Relaxed point defects in Ti5Si4 (P41212)

Each is one defect in a periodic cell, named by the atoms that it adds and removes. Nearby atoms may have rearranged, and its site needn't be the most stable one. Unless it was free, the lattice is the bulk crystal's, which may come from another functional.

One interstitial Be atom (BeSi32Ti40), relaxed in r2SCAN with the lattice free:
73
Lattice="-6.7061 -6.7061 0 -6.6977 6.6977 -0.0146 6.6886 0.0176 -12.1584" pbc="T T T"
Ti -3.4 -1.039 -11.782
Ti 3.119 -0.976 -11.766
Si 1.316 -3.046 -11.404
Si 1.35 3.651 -11.384
Si -1.394 -5.771 -11.249
Si -1.409 0.911 -11.202
Ti 0.017 -1.012 -10.689
Ti -6.551 -0.954 -10.562
Ti 3.321 2.325 -10.605
Ti -3.364 2.372 -10.605
Si -1.982 -2.413 -10.074
Si -1.953 4.34 -10.129
Si -4.623 0.34 -9.882
Si 1.964 0.331 -9.858
Ti 0.013 -4.401 -9.517
Ti 0.012 2.312 -9.512
Ti -4.489 -2.202 -9.117
Ti 2.204 -2.192 -9.134
Ti -2.303 -0.029 -8.724
Ti 4.373 -0.01 -8.722
Si -0.306 -2.023 -8.361
Si -0.301 4.685 -8.34
Si -4.303 1.987 -8.179
Si 2.392 1.977 -8.17
Ti -2.344 3.388 -7.67
Ti -2.354 -3.325 -7.648
Ti -5.697 -0.027 -7.577
Ti 0.986 -0.028 -7.555
Si -7.66 1.373 -7.037
Si -0.959 1.387 -7.027
Si -3.663 5.361 -6.865
Si -3.655 -1.339 -6.848
Ti -5.671 -3.335 -6.469
Ti -5.68 3.372 -6.484
Ti -7.86 -1.144 -6.09
Ti -1.15 -1.148 -6.09
Ti -3.34 -5.674 -5.695
Ti -3.341 1.041 -5.71
Si -1.351 -3.657 -5.314
Si -1.345 3.057 -5.332
Si -5.325 -0.953 -5.153
Si 1.367 -0.948 -5.142
Ti -6.74 0.992 -4.624
Ti -0.033 1.015 -4.602
Ti -3.324 -2.338 -4.509
Ti -3.331 4.358 -4.532
Si -4.725 -4.297 -4
Si -4.735 2.398 -4.01
Si -8.735 -0.3 -3.818
Si -2.027 -0.295 -3.84
Ti -6.741 -2.297 -3.455
Ti -6.722 4.379 -3.458
Ti -2.208 2.223 -3.062
Ti -8.905 2.21 -3.045
Ti -11.113 0.019 -2.662
Ti -4.4 0.018 -2.667
Si -6.372 -4.617 -2.298
Si -6.381 1.97 -2.322
Si -9.125 -1.976 -2.105
Si -2.372 -1.947 -2.051
Ti -4.34 -3.358 -1.575
Ti -0.96 0.161 -1.618
Ti -4.387 3.327 -1.575
Ti -7.724 0.023 -1.491
Si -5.802 -1.403 -0.977
Si -5.777 5.318 -0.93
Si -9.758 1.322 -0.776
Si -3.061 1.356 -0.796
Ti -7.751 -3.394 -0.398
Ti -7.688 3.125 -0.414
Ti -5.55 -5.553 -0.003
Be -1.346 -1.349 -0.003
Ti -5.569 1.126 -0.011
